Relaxed surfaces of Cu6Si (R-3m)

Miller indices refer to the conventional cell with roughly a = 4.1 Å, c = 17.5 Å. A slab's termination, or an adsorbate's site, needn't be the most stable one. Unless it was free, the lattice is the bulk crystal's, which may come from another functional.

A (11-20) slab (30 Cu and 5 Si atoms), relaxed in r2SCAN with the first 7 atoms held:
35
Lattice="6.2069 0 0 -2.6215 6.4763 0 0 0 22.2076" pbc="T T F"
Si 0 0 11.104
Cu 2.249 0.91 11.104
Cu 4.588 1.857 11.104
Cu 0.668 2.783 11.104
Cu 2.918 3.694 11.104
Cu -1.003 4.619 11.104
Cu 1.337 5.566 11.104
Si 0 0 7.015
Cu 2.21 0.89 7.073
Cu 4.574 1.754 7.128
Cu 0.632 2.792 7.125
Cu 2.954 3.684 7.125
Cu -0.989 4.723 7.128
Cu 1.376 5.586 7.073
Si -1.311 3.238 9.023
Cu 4.219 0.431 9.126
Cu 0.287 1.354 9.113
Cu 2.636 2.309 9.081
Cu 0.95 4.168 9.081
Cu 3.298 5.122 9.113
Cu -0.633 6.046 9.126
Cu 4.219 0.431 13.082
Cu 0.287 1.354 13.095
Cu 2.636 2.309 13.126
Cu 0.95 4.168 13.126
Cu 3.298 5.122 13.095
Cu -0.633 6.046 13.082
Si -1.311 3.238 13.185
Cu 2.21 0.89 15.135
Cu 4.574 1.754 15.08
Cu 0.632 2.792 15.083
Cu 2.954 3.684 15.083
Cu -0.989 4.723 15.08
Cu 1.376 5.586 15.135
Si 0 0 15.193

A (11-20) slab with H added as an adsorbate (30 Cu, 1 H and 5 Si atoms), relaxed in r2SCAN with the first 21 atoms held:
36
Lattice="6.2069 0 0 -2.6215 6.4763 0 0 0 22.2076" pbc="T T F"
Si 0 0 5.765
Cu 2.21 0.89 5.823
Cu 1.376 5.586 5.823
Cu 4.574 1.754 5.878
Cu 0.632 2.792 5.875
Cu 2.954 3.684 5.875
Cu -0.989 4.723 5.878
Cu 2.636 2.309 7.831
Si -1.311 3.238 7.773
Cu 0.95 4.168 7.831
Cu 4.219 0.431 7.876
Cu 0.287 1.354 7.863
Cu 3.298 5.122 7.863
Cu -0.633 6.046 7.876
Si 0 0 9.854
Cu 2.249 0.91 9.854
Cu 4.588 1.857 9.854
Cu 0.668 2.783 9.854
Cu 2.918 3.694 9.854
Cu -1.003 4.619 9.854
Cu 1.337 5.566 9.854
Cu 1.229 4.088 11.84
Cu -0.381 5.976 11.848
Cu 4.5 0.315 11.85
Cu 0.522 1.365 11.898
Cu 2.913 2.227 11.856
Si -1.069 3.251 11.928
Cu 3.558 5.063 11.87
Cu 4.594 1.737 13.802
Cu 2.997 3.648 13.818
Si 0.001 0.001 13.938
Cu 2.202 0.951 13.861
Cu 0.622 2.876 13.904
Cu -0.985 4.776 13.934
Cu 1.378 5.567 13.951
H 0.408 4.346 14.805

A (11-20) slab with H added as an adsorbate (30 Cu, 1 H and 5 Si atoms), relaxed in r2SCAN with the first 21 atoms held:
36
Lattice="6.2069 0 0 -2.6215 6.4763 0 0 0 22.2076" pbc="T T F"
Si 0 0 5.765
Cu 2.21 0.89 5.823
Cu 1.376 5.586 5.823
Cu 4.574 1.754 5.878
Cu 0.632 2.792 5.875
Cu 2.954 3.684 5.875
Cu -0.989 4.723 5.878
Cu 2.636 2.309 7.831
Si -1.311 3.238 7.773
Cu 0.95 4.168 7.831
Cu 4.219 0.431 7.876
Cu 0.287 1.354 7.863
Cu 3.298 5.122 7.863
Cu -0.633 6.046 7.876
Si 0 0 9.854
Cu 2.249 0.91 9.854
Cu 4.588 1.857 9.854
Cu 0.668 2.783 9.854
Cu 2.918 3.694 9.854
Cu -1.003 4.619 9.854
Cu 1.337 5.566 9.854
Cu 0.698 4.243 11.828
Cu -0.958 6.083 11.821
Cu 3.923 0.454 11.869
Cu 0.046 1.45 11.878
Cu 2.403 2.4 11.865
Si 4.681 3.302 11.944
Cu 3.011 5.159 11.874
Cu 2.12 0.94 13.842
Cu 4.493 1.745 13.832
Cu 2.937 3.667 13.843
Si 6.121 0.021 13.931
Cu 0.55 2.873 13.884
Cu -1.052 4.792 13.916
Cu 1.311 5.562 13.957
H 0.341 4.332 14.792

A (11-20) slab with H added as an adsorbate (30 Cu, 1 H and 5 Si atoms), relaxed in r2SCAN with the first 21 atoms held:
36
Lattice="6.2069 0 0 -2.6215 6.4763 0 0 0 22.2076" pbc="T T F"
Si 0 0 5.765
Cu 2.21 0.89 5.823
Cu 1.376 5.586 5.823
Cu 4.574 1.754 5.878
Cu 0.632 2.792 5.875
Cu 2.954 3.684 5.875
Cu -0.989 4.723 5.878
Cu 2.636 2.309 7.831
Si -1.311 3.238 7.773
Cu 0.95 4.168 7.831
Cu 4.219 0.431 7.876
Cu 0.287 1.354 7.863
Cu 3.298 5.122 7.863
Cu -0.633 6.046 7.876
Si 0 0 9.854
Cu 2.249 0.91 9.854
Cu 4.588 1.857 9.854
Cu 0.668 2.783 9.854
Cu 2.918 3.694 9.854
Cu -1.003 4.619 9.854
Cu 1.337 5.566 9.854
Si -1.071 3.211 11.821
Cu 3.548 5.048 11.846
Cu 4.536 0.399 11.855
Cu 0.575 1.346 11.884
Cu 2.924 2.24 11.886
Cu 1.204 4.052 11.912
Cu -0.345 5.946 11.873
Cu 2.954 3.682 13.849
Cu 2.262 0.896 13.87
Cu 4.641 1.805 13.885
Cu -0.948 4.64 13.886
Cu 1.421 5.616 13.872
Si -2.55 6.437 13.892
Cu 0.666 2.786 13.963
H -0.813 3.139 14.795

A (11-20) slab (30 Cu and 5 Si atoms), relaxed in r2SCAN with the first 21 atoms held:
35
Lattice="6.2069 0 0 -2.6215 6.4763 0 0 0 22.2076" pbc="T T F"
Si 0 0 5.765
Cu 2.21 0.89 5.823
Cu 1.376 5.586 5.823
Cu 4.574 1.754 5.878
Cu 0.632 2.792 5.875
Cu 2.954 3.684 5.875
Cu -0.989 4.723 5.878
Cu 2.636 2.309 7.831
Si -1.311 3.238 7.773
Cu 0.95 4.168 7.831
Cu 4.219 0.431 7.876
Cu 0.287 1.354 7.863
Cu 3.298 5.122 7.863
Cu -0.633 6.046 7.876
Si 0 0 9.854
Cu 2.249 0.91 9.854
Cu 4.588 1.857 9.854
Cu 0.668 2.783 9.854
Cu 2.918 3.694 9.854
Cu -1.003 4.619 9.854
Cu 1.337 5.566 9.854
Cu 4.501 0.361 11.819
Cu 3.543 5.065 11.842
Cu -0.367 5.988 11.841
Cu 0.538 1.32 11.863
Cu 2.893 2.234 11.876
Si -1.08 3.217 11.928
Cu 1.203 4.093 11.875
Cu 4.66 1.731 13.808
Cu 0.712 2.8 13.847
Cu 3.042 3.664 13.835
Cu -0.895 4.715 13.837
Cu 2.283 0.884 13.881
Cu 1.456 5.57 13.877
Si -2.538 6.445 13.935

A (10-17) slab (30 Cu and 5 Si atoms), relaxed in r2SCAN:
35
Lattice="4.0338 0 0 -2.0169 9.9771 0 0 0 22.2631" pbc="T T F"
Cu 2.228 4.162 7.022
Cu 0.199 0.029 7.138
Cu 2.22 1.521 7.086
Si 0.204 2.865 7.098
Cu 0.212 5.626 7.162
Cu 2.221 7.104 7.161
Cu 0.2 8.54 7.151
Si 2.086 5.632 8.998
Cu 0.055 1.456 9.108
Cu 2.059 2.861 9.136
Cu 2.099 8.575 9.097
Cu 0.078 9.97 9.099
Cu 0.046 4.254 9.199
Cu 0.072 7.077 9.179
Cu 2.016 1.41 11.05
Cu 2.021 4.318 11.066
Cu 2.021 7.116 11.079
Si 0 8.538 11.132
Cu -0.004 2.781 11.197
Cu 0.001 5.689 11.213
Cu 2.013 9.961 11.184
Cu 1.945 0.022 13.084
Cu 1.971 2.845 13.064
Cu -0.042 4.238 13.127
Cu 1.962 5.643 13.155
Cu -0.078 7.106 13.164
Cu 1.935 8.502 13.166
Si -0.069 1.467 13.265
Cu 1.805 1.473 15.101
Cu 1.818 7.071 15.125
Cu -0.2 8.536 15.112
Cu 1.813 9.973 15.102
Cu -0.211 2.937 15.241
Si 1.813 4.235 15.165
Cu -0.203 5.578 15.177

A (10-17) slab with H added as an adsorbate (60 Cu, 1 H and 10 Si atoms), relaxed in r2SCAN with the first 42 atoms held:
71
Lattice="8.0676 0 0 -2.0169 9.9771 0 0 0 22.2631" pbc="T T F"
Cu 2.22 1.521 5.836
Cu 6.253 1.521 5.836
Si 0.204 2.865 5.848
Si 4.238 2.865 5.848
Cu 2.228 4.162 5.772
Cu 6.262 4.162 5.772
Cu 0.199 0.029 5.888
Cu 4.233 0.029 5.888
Cu 0.212 5.626 5.912
Cu 4.246 5.626 5.912
Cu 2.221 7.104 5.911
Cu 6.255 7.104 5.911
Cu 0.2 8.54 5.901
Cu 4.234 8.54 5.901
Si 2.086 5.632 7.748
Si 6.12 5.632 7.748
Cu 2.099 8.575 7.847
Cu 6.133 8.575 7.847
Cu 0.078 9.97 7.849
Cu 4.111 9.97 7.849
Cu 0.055 1.456 7.858
Cu 4.089 1.456 7.858
Cu 2.059 2.861 7.886
Cu 6.093 2.861 7.886
Cu 0.046 4.254 7.949
Cu 4.08 4.254 7.949
Cu 0.072 7.077 7.929
Cu 4.106 7.077 7.929
Cu 2.016 1.41 9.8
Cu 6.05 1.41 9.8
Cu 2.021 4.318 9.816
Cu 6.055 4.318 9.816
Cu 2.021 7.116 9.829
Cu 6.055 7.116 9.829
Cu -0.004 2.781 9.947
Cu 4.03 2.781 9.947
Si 0 8.538 9.882
Si 4.034 8.538 9.882
Cu 2.013 9.961 9.934
Cu 6.046 9.961 9.934
Cu 0.001 5.689 9.963
Cu 4.035 5.689 9.963
Cu 1.899 0.022 11.782
Cu 5.962 2.855 11.778
Cu 5.85 0.021 11.903
Cu 1.824 2.786 11.936
Cu 3.874 4.192 11.873
Cu -0.102 4.294 11.863
Cu 5.876 5.601 11.912
Cu 1.91 5.674 11.859
Cu 3.891 7.13 11.874
Cu 1.807 8.455 11.926
Cu 5.873 8.569 11.91
Si -0.172 1.387 11.999
Si 3.868 1.498 12.001
Cu -0.225 7.098 11.979
Cu 3.777 0.01 13.811
Cu 5.732 7.09 13.826
Cu 1.651 1.305 13.936
Cu 5.677 1.59 13.858
Cu -0.291 2.934 13.895
Si 5.675 4.166 13.909
Si 1.656 4.373 13.902
Cu 3.723 5.608 13.893
Cu 1.613 6.997 13.884
Cu 3.656 8.432 13.865
Cu -0.328 8.61 13.911
Cu 5.616 9.96 13.937
Cu 3.574 2.946 13.998
Cu -0.428 5.543 13.975
H -0.965 9.95 14.841

A (10-17) slab with H added as an adsorbate (60 Cu, 1 H and 10 Si atoms), relaxed in r2SCAN with the first 42 atoms held:
71
Lattice="8.0676 0 0 -2.0169 9.9771 0 0 0 22.2631" pbc="T T F"
Cu 2.22 1.521 5.836
Cu 6.253 1.521 5.836
Si 0.204 2.865 5.848
Si 4.238 2.865 5.848
Cu 2.228 4.162 5.772
Cu 6.262 4.162 5.772
Cu 0.199 0.029 5.888
Cu 4.233 0.029 5.888
Cu 0.212 5.626 5.912
Cu 4.246 5.626 5.912
Cu 2.221 7.104 5.911
Cu 6.255 7.104 5.911
Cu 0.2 8.54 5.901
Cu 4.234 8.54 5.901
Si 2.086 5.632 7.748
Si 6.12 5.632 7.748
Cu 2.099 8.575 7.847
Cu 6.133 8.575 7.847
Cu 0.078 9.97 7.849
Cu 4.111 9.97 7.849
Cu 0.055 1.456 7.858
Cu 4.089 1.456 7.858
Cu 2.059 2.861 7.886
Cu 6.093 2.861 7.886
Cu 0.046 4.254 7.949
Cu 4.08 4.254 7.949
Cu 0.072 7.077 7.929
Cu 4.106 7.077 7.929
Cu 2.016 1.41 9.8
Cu 6.05 1.41 9.8
Cu 2.021 4.318 9.816
Cu 6.055 4.318 9.816
Cu 2.021 7.116 9.829
Cu 6.055 7.116 9.829
Cu -0.004 2.781 9.947
Cu 4.03 2.781 9.947
Si 0 8.538 9.882
Si 4.034 8.538 9.882
Cu 2.013 9.961 9.934
Cu 6.046 9.961 9.934
Cu 0.001 5.689 9.963
Cu 4.035 5.689 9.963
Cu 1.889 0.027 11.767
Cu 5.981 2.848 11.771
Cu 1.92 5.67 11.845
Cu 5.817 0.012 11.893
Cu 1.83 2.784 11.938
Cu 3.884 4.184 11.871
Cu -0.098 4.297 11.869
Cu 5.868 5.606 11.929
Cu 3.89 7.142 11.871
Cu 5.887 8.572 11.907
Si -0.166 1.373 12.038
Si 3.874 1.491 11.993
Cu -0.219 7.089 11.975
Cu 1.797 8.468 11.951
Cu 5.729 7.143 13.84
Cu 3.729 0.054 13.882
Cu 1.593 1.284 13.932
Cu 5.675 1.592 13.853
Cu -0.286 2.932 13.914
Si 5.673 4.14 13.908
Si 1.651 4.385 13.897
Cu 3.748 5.607 13.885
Cu 1.606 6.943 13.877
Cu 3.602 8.423 13.872
Cu -0.321 8.61 13.899
Cu 5.548 9.919 13.906
Cu 3.559 2.947 13.993
Cu -0.457 5.542 13.979
H 2.28 0.004 14.831

A (10-17) slab with H added as an adsorbate (60 Cu, 1 H and 10 Si atoms), relaxed in r2SCAN with the first 42 atoms held:
71
Lattice="8.0676 0 0 -2.0169 9.9771 0 0 0 22.2631" pbc="T T F"
Cu 2.22 1.521 5.836
Cu 6.253 1.521 5.836
Si 0.204 2.865 5.848
Si 4.238 2.865 5.848
Cu 2.228 4.162 5.772
Cu 6.262 4.162 5.772
Cu 0.199 0.029 5.888
Cu 4.233 0.029 5.888
Cu 0.212 5.626 5.912
Cu 4.246 5.626 5.912
Cu 2.221 7.104 5.911
Cu 6.255 7.104 5.911
Cu 0.2 8.54 5.901
Cu 4.234 8.54 5.901
Si 2.086 5.632 7.748
Si 6.12 5.632 7.748
Cu 2.099 8.575 7.847
Cu 6.133 8.575 7.847
Cu 0.078 9.97 7.849
Cu 4.111 9.97 7.849
Cu 0.055 1.456 7.858
Cu 4.089 1.456 7.858
Cu 2.059 2.861 7.886
Cu 6.093 2.861 7.886
Cu 0.046 4.254 7.949
Cu 4.08 4.254 7.949
Cu 0.072 7.077 7.929
Cu 4.106 7.077 7.929
Cu 2.016 1.41 9.8
Cu 6.05 1.41 9.8
Cu 2.021 4.318 9.816
Cu 6.055 4.318 9.816
Cu 2.021 7.116 9.829
Cu 6.055 7.116 9.829
Cu -0.004 2.781 9.947
Cu 4.03 2.781 9.947
Si 0 8.538 9.882
Si 4.034 8.538 9.882
Cu 2.013 9.961 9.934
Cu 6.046 9.961 9.934
Cu 0.001 5.689 9.963
Cu 4.035 5.689 9.963
Cu 1.819 0.036 11.829
Cu 5.898 2.841 11.816
Cu 5.748 0.073 11.924
Si -0.227 1.405 11.869
Cu 1.761 2.818 11.928
Cu 3.815 4.194 11.868
Cu -0.179 4.268 11.905
Cu 5.806 5.598 11.923
Cu 1.837 5.683 11.852
Cu -0.313 7.086 11.939
Cu 3.823 7.135 11.868
Cu 1.733 8.45 11.894
Si 3.774 1.525 12.036
Cu 5.774 8.619 11.958
Cu 5.659 7.096 13.833
Cu 3.609 8.463 13.85
Cu -0.43 8.579 13.85
Cu 1.641 9.934 13.803
Cu 7.541 0.12 13.902
Cu 5.491 1.615 13.909
Si 5.601 4.172 13.919
Si 1.565 4.424 13.896
Cu 3.653 5.628 13.886
Cu 1.546 7.019 13.875
Cu 1.602 1.325 13.95
Cu -0.373 2.864 13.981
Cu 3.464 3.018 14.02
Cu -0.51 5.546 13.981
H 0.141 1.407 14.867

A (10-17) slab (60 Cu and 10 Si atoms), relaxed in r2SCAN with the first 42 atoms held:
70
Lattice="8.0676 0 0 -2.0169 9.9771 0 0 0 22.2631" pbc="T T F"
Cu 2.22 1.521 5.836
Cu 6.253 1.521 5.836
Si 0.204 2.865 5.848
Si 4.238 2.865 5.848
Cu 2.228 4.162 5.772
Cu 6.262 4.162 5.772
Cu 0.199 0.029 5.888
Cu 4.233 0.029 5.888
Cu 0.212 5.626 5.912
Cu 4.246 5.626 5.912
Cu 2.221 7.104 5.911
Cu 6.255 7.104 5.911
Cu 0.2 8.54 5.901
Cu 4.234 8.54 5.901
Si 2.086 5.632 7.748
Si 6.12 5.632 7.748
Cu 2.099 8.575 7.847
Cu 6.133 8.575 7.847
Cu 0.078 9.97 7.849
Cu 4.111 9.97 7.849
Cu 0.055 1.456 7.858
Cu 4.089 1.456 7.858
Cu 2.059 2.861 7.886
Cu 6.093 2.861 7.886
Cu 0.046 4.254 7.949
Cu 4.08 4.254 7.949
Cu 0.072 7.077 7.929
Cu 4.106 7.077 7.929
Cu 2.016 1.41 9.8
Cu 6.05 1.41 9.8
Cu 2.021 4.318 9.816
Cu 6.055 4.318 9.816
Cu 2.021 7.116 9.829
Cu 6.055 7.116 9.829
Cu -0.004 2.781 9.947
Cu 4.03 2.781 9.947
Si 0 8.538 9.882
Si 4.034 8.538 9.882
Cu 2.013 9.961 9.934
Cu 6.046 9.961 9.934
Cu 0.001 5.689 9.963
Cu 4.035 5.689 9.963
Cu 1.866 0.023 11.807
Cu 5.949 2.848 11.784
Cu 5.823 0.02 11.874
Cu 1.822 2.826 11.883
Cu 3.876 4.191 11.881
Cu -0.132 4.291 11.874
Cu 5.852 5.623 11.942
Cu 1.895 5.663 11.86
Cu -0.227 7.075 11.941
Cu 3.859 7.137 11.889
Cu 1.785 8.466 11.933
Cu 5.859 8.547 11.895
Si -0.184 1.405 12.013
Si 3.857 1.503 11.987
Cu 3.706 0.042 13.818
Cu -0.33 8.579 13.849
Cu 1.609 1.343 13.873
Cu 5.671 1.556 13.857
Cu -0.31 2.934 13.93
Si 5.665 4.142 13.916
Si 1.641 4.367 13.908
Cu 3.728 5.594 13.9
Cu 1.617 6.979 13.879
Cu 5.705 7.146 13.858
Cu 3.613 8.475 13.872
Cu 5.612 9.936 13.879
Cu 3.561 2.926 14.005
Cu -0.454 5.558 13.966

A (11-20) slab (24 Cu and 4 Si atoms), relaxed in RPBE with the first 14 atoms held:
28
Lattice="6.3655 0 0 -2.6799 6.6329 0 0 0 20.3354" pbc="T T F"
Cu 4.331 0.464 9.135
Cu 0.307 1.41 9.135
Cu 2.718 2.384 9.135
Si -1.34 3.316 9.135
Cu 0.968 4.249 9.135
Cu 3.379 5.223 9.135
Cu -0.645 6.169 9.135
Si 0 0 11.2
Cu 2.308 0.932 11.2
Cu 4.719 1.906 11.2
Cu 0.695 2.853 11.2
Cu 2.991 3.78 11.2
Cu -1.033 4.726 11.2
Cu 1.378 5.701 11.2
Si 0 0 7.052
Cu 2.264 0.926 7.073
Cu 4.719 1.842 7.124
Cu 0.663 2.886 7.082
Cu 3.023 3.746 7.082
Cu -1.034 4.791 7.124
Cu 1.422 5.707 7.073
Cu 0.306 1.475 13.212
Cu 3.379 5.158 13.212
Cu 4.363 0.43 13.253
Cu 2.762 2.39 13.262
Si -1.34 3.316 13.284
Cu 0.924 4.243 13.262
Cu -0.677 6.203 13.253

A (11-20) slab (24 Cu and 4 Si atoms), relaxed in RPBE with the first 14 atoms held:
28
Lattice="6.3655 0 0 -2.6799 6.6329 0 0 0 20.3354" pbc="T T F"
Si 0 0 5.802
Cu 2.264 0.926 5.823
Cu 0.663 2.886 5.832
Cu 3.023 3.746 5.832
Cu 1.422 5.707 5.823
Cu 4.719 1.842 5.874
Cu -1.034 4.791 5.874
Cu 4.331 0.464 7.885
Cu 0.307 1.41 7.885
Cu 2.718 2.384 7.885
Si -1.34 3.316 7.885
Cu 0.968 4.249 7.885
Cu 3.379 5.223 7.885
Cu -0.645 6.169 7.885
Cu 4.738 1.921 9.919
Cu 0.696 2.879 9.897
Cu 2.99 3.753 9.897
Cu -1.052 4.712 9.919
Cu 2.319 0.957 9.953
Cu 1.367 5.676 9.953
Si 0 0 10.062
Cu 4.382 0.434 11.97
Cu 0.331 1.539 11.965
Cu 2.779 2.404 12.011
Si -1.34 3.316 12.032
Cu 0.907 4.229 12.011
Cu 3.354 5.094 11.965
Cu -0.696 6.198 11.97

A (11-20) slab with H added as an adsorbate (24 Cu, 1 H and 4 Si atoms), relaxed in RPBE with the first 14 atoms held:
29
Lattice="6.3655 0 0 -2.6799 6.6329 0 0 0 20.3354" pbc="T T F"
Si 0 0 5.802
Cu 2.264 0.926 5.823
Cu 0.663 2.886 5.832
Cu 3.023 3.746 5.832
Cu 1.422 5.707 5.823
Cu 4.719 1.842 5.874
Cu -1.034 4.791 5.874
Cu 4.331 0.464 7.885
Cu 0.307 1.41 7.885
Cu 2.718 2.384 7.885
Si -1.34 3.316 7.885
Cu 0.968 4.249 7.885
Cu 3.379 5.223 7.885
Cu -0.645 6.169 7.885
Cu 2.637 0.87 9.915
Cu 0.984 2.81 9.916
Cu 3.315 3.625 9.915
Cu 1.686 5.583 9.933
Cu 5.033 1.853 9.955
Cu -0.785 4.733 9.98
Si 0.272 0.014 10.078
Cu 3.382 5.074 11.949
Cu 4.432 0.399 11.954
Si -1.333 3.318 12.033
Cu 0.902 4.303 11.988
Cu -0.703 6.302 12.044
Cu 0.344 1.613 12.09
Cu 2.787 2.393 12.091
H 1.795 1.185 12.934

A (11-20) slab with H added as an adsorbate (24 Cu, 1 H and 4 Si atoms), relaxed in RPBE with the first 14 atoms held:
29
Lattice="6.3655 0 0 -2.6799 6.6329 0 0 0 20.3354" pbc="T T F"
Si 0 0 5.802
Cu 2.264 0.926 5.823
Cu 0.663 2.886 5.832
Cu 3.023 3.746 5.832
Cu 1.422 5.707 5.823
Cu 4.719 1.842 5.874
Cu -1.034 4.791 5.874
Cu 4.331 0.464 7.885
Cu 0.307 1.41 7.885
Cu 2.718 2.384 7.885
Si -1.34 3.316 7.885
Cu 0.968 4.249 7.885
Cu 3.379 5.223 7.885
Cu -0.645 6.169 7.885
Cu 2.28 0.942 9.924
Cu 0.687 2.883 9.902
Cu 2.998 3.75 9.902
Cu 1.405 5.691 9.924
Cu 4.721 1.887 9.951
Cu -1.035 4.746 9.951
Si 0 0 10.216
Cu 4.398 0.398 12.048
Cu 0.326 1.595 12.018
Cu 2.784 2.404 12.001
Si -1.34 3.316 12.032
Cu 0.902 4.229 12.001
Cu 3.36 5.037 12.018
Cu -0.712 6.235 12.048
H 3.183 0 13.1

A (11-20) slab with H added as an adsorbate (24 Cu, 1 H and 4 Si atoms), relaxed in RPBE with the first 14 atoms held:
29
Lattice="6.3655 0 0 -2.6799 6.6329 0 0 0 20.3354" pbc="T T F"
Si 0 0 5.802
Cu 2.264 0.926 5.823
Cu 0.663 2.886 5.832
Cu 3.023 3.746 5.832
Cu 1.422 5.707 5.823
Cu 4.719 1.842 5.874
Cu -1.034 4.791 5.874
Cu 4.331 0.464 7.885
Cu 0.307 1.41 7.885
Cu 2.718 2.384 7.885
Si -1.34 3.316 7.885
Cu 0.968 4.249 7.885
Cu 3.379 5.223 7.885
Cu -0.645 6.169 7.885
Cu 5.028 1.848 9.944
Cu 0.988 2.808 9.88
Cu 3.31 3.666 9.902
Cu -0.754 4.656 9.92
Cu 2.616 0.888 9.96
Cu 1.653 5.584 9.984
Si -2.402 6.63 10.1
Cu 4.391 0.469 11.984
Cu 0.377 1.566 12.046
Si 4.979 3.328 11.976
Cu 3.339 5.134 11.97
Cu -0.675 6.161 11.958
Cu 2.781 2.432 12.087
Cu 0.899 4.183 12.07
H 1.364 2.689 12.984

A (11-20) slab with H added as an adsorbate (24 Cu, 1 H and 4 Si atoms), relaxed in RPBE with the first 14 atoms held:
29
Lattice="6.3655 0 0 -2.6799 6.6329 0 0 0 20.3354" pbc="T T F"
Si 0 0 5.802
Cu 2.264 0.926 5.823
Cu 0.663 2.886 5.832
Cu 3.023 3.746 5.832
Cu 1.422 5.707 5.823
Cu 4.719 1.842 5.874
Cu -1.034 4.791 5.874
Cu 4.331 0.464 7.885
Cu 0.307 1.41 7.885
Cu 2.718 2.384 7.885
Si -1.34 3.316 7.885
Cu 0.968 4.249 7.885
Cu 3.379 5.223 7.885
Cu -0.645 6.169 7.885
Cu 2.312 0.934 9.931
Cu 0.706 2.863 9.877
Cu 2.98 3.77 9.877
Cu 1.373 5.699 9.931
Si 0 0 9.98
Cu 4.725 1.926 9.976
Cu -1.04 4.706 9.976
Cu 0.332 1.493 11.897
Cu 2.75 2.395 11.945
Cu 0.935 4.238 11.945
Cu 3.354 5.139 11.897
Cu 4.367 0.429 11.979
Cu -0.682 6.204 11.979
Si -1.34 3.316 12.146
H -1.34 3.316 13.672

A (11-20) slab (24 Cu and 4 Si atoms), relaxed in RPBE with the first 14 atoms held:
28
Lattice="6.3655 0 0 -2.6799 6.6329 0 0 0 20.3354" pbc="T T F"
Si 0 0 5.802
Cu 2.264 0.926 5.823
Cu 0.663 2.886 5.832
Cu 3.023 3.746 5.832
Cu 1.422 5.707 5.823
Cu 4.719 1.842 5.874
Cu -1.034 4.791 5.874
Cu 4.331 0.464 7.885
Cu 0.307 1.41 7.885
Cu 2.718 2.384 7.885
Si -1.34 3.316 7.885
Cu 0.968 4.249 7.885
Cu 3.379 5.223 7.885
Cu -0.645 6.169 7.885
Cu 5.019 1.859 9.92
Cu 1.007 2.814 9.917
Cu 3.321 3.674 9.881
Cu -0.768 4.675 9.928
Cu 2.61 0.866 9.951
Cu 1.663 5.583 9.951
Si -2.426 6.613 10.075
Cu 4.407 0.429 11.965
Cu 0.367 1.552 11.992
Cu 2.798 2.409 12.002
Si -1.313 3.297 12.024
Cu 0.922 4.238 12.011
Cu 3.38 5.08 11.958
Cu -0.685 6.217 11.976

A (10-17) slab (24 Cu and 4 Si atoms), relaxed in RPBE:
28
Lattice="4.1302 0 0 -2.0651 10.222 0 0 0 20.4019" pbc="T T F"
Cu 2.205 1.757 7.039
Cu 0.146 5.751 7.025
Cu 0.145 0.128 7.106
Si 0.139 3.051 7.063
Cu 2.21 4.366 7.136
Cu 0.159 8.618 7.162
Cu 2.216 7.086 7.335
Cu 2.248 0.097 8.948
Cu 0.165 1.607 9.087
Cu 2.259 8.83 9.067
Cu 0.17 4.384 9.231
Cu 0.157 7.16 9.222
Cu 2.235 3.012 9.297
Si 2.215 5.7 9.369
Si -0.15 8.904 11.033
Cu 1.895 1.37 11.105
Cu 1.908 7.444 11.18
Cu 1.895 10.22 11.171
Cu -0.165 2.775 11.315
Cu -0.194 5.774 11.335
Cu 1.882 4.285 11.454
Cu -0.151 7.518 13.067
Cu 1.906 5.986 13.24
Cu 1.92 0.016 13.266
Si -0.139 1.331 13.339
Cu -0.145 4.254 13.296
Cu 1.925 2.625 13.362
Cu 1.919 8.853 13.377

A (10-17) slab with H added as an adsorbate (48 Cu, 1 H and 8 Si atoms), relaxed in RPBE with the first 28 atoms held:
57
Lattice="8.2605 0 0 -2.0651 10.222 0 0 0 20.4019" pbc="T T F"
Cu 2.205 1.757 5.789
Cu 6.336 1.757 5.789
Si 0.139 3.051 5.813
Si 4.269 3.051 5.813
Cu 0.146 5.751 5.775
Cu 4.276 5.751 5.775
Cu 0.145 0.128 5.856
Cu 4.275 0.128 5.856
Cu 2.21 4.366 5.886
Cu 6.34 4.366 5.886
Cu 0.159 8.618 5.912
Cu 4.289 8.618 5.912
Cu 2.216 7.086 6.085
Cu 6.346 7.086 6.085
Cu 2.248 0.097 7.698
Cu 6.378 0.097 7.698
Cu 0.165 1.607 7.837
Cu 4.295 1.607 7.837
Cu 2.259 8.83 7.817
Cu 6.39 8.83 7.817
Cu 2.235 3.012 8.047
Cu 6.365 3.012 8.047
Cu 0.17 4.384 7.981
Cu 4.301 4.384 7.981
Cu 0.157 7.16 7.972
Cu 4.288 7.16 7.972
Si 2.215 5.7 8.119
Si 6.345 5.7 8.119
Cu 1.926 1.366 9.835
Cu 6.031 1.364 9.844
Si -0.151 8.873 9.802
Si 4 8.89 9.781
Cu 8.104 0.006 9.91
Cu 1.928 7.449 9.886
Cu -0.142 2.771 10.042
Cu 6.052 7.445 9.954
Cu 1.903 10.164 10.002
Cu 3.974 2.765 10.081
Cu -0.2 5.794 10.085
Cu 3.932 5.789 10.087
Cu 1.88 4.322 10.223
Cu 6.014 4.289 10.193
Cu 3.964 7.53 11.819
Cu -0.202 7.5 11.893
Cu 1.864 0.042 11.982
Cu 5.985 0.02 11.997
Cu -0.202 4.229 12.024
Cu 3.931 4.281 12.045
Cu 1.871 6.012 12.03
Cu 5.991 5.963 11.998
Si 3.935 1.327 12.12
Si -0.203 1.354 12.073
Cu 1.877 2.631 12.103
Cu 5.98 2.632 12.104
Cu 6.002 8.881 12.119
Cu 1.868 8.841 12.269
H 1.205 7.387 12.927
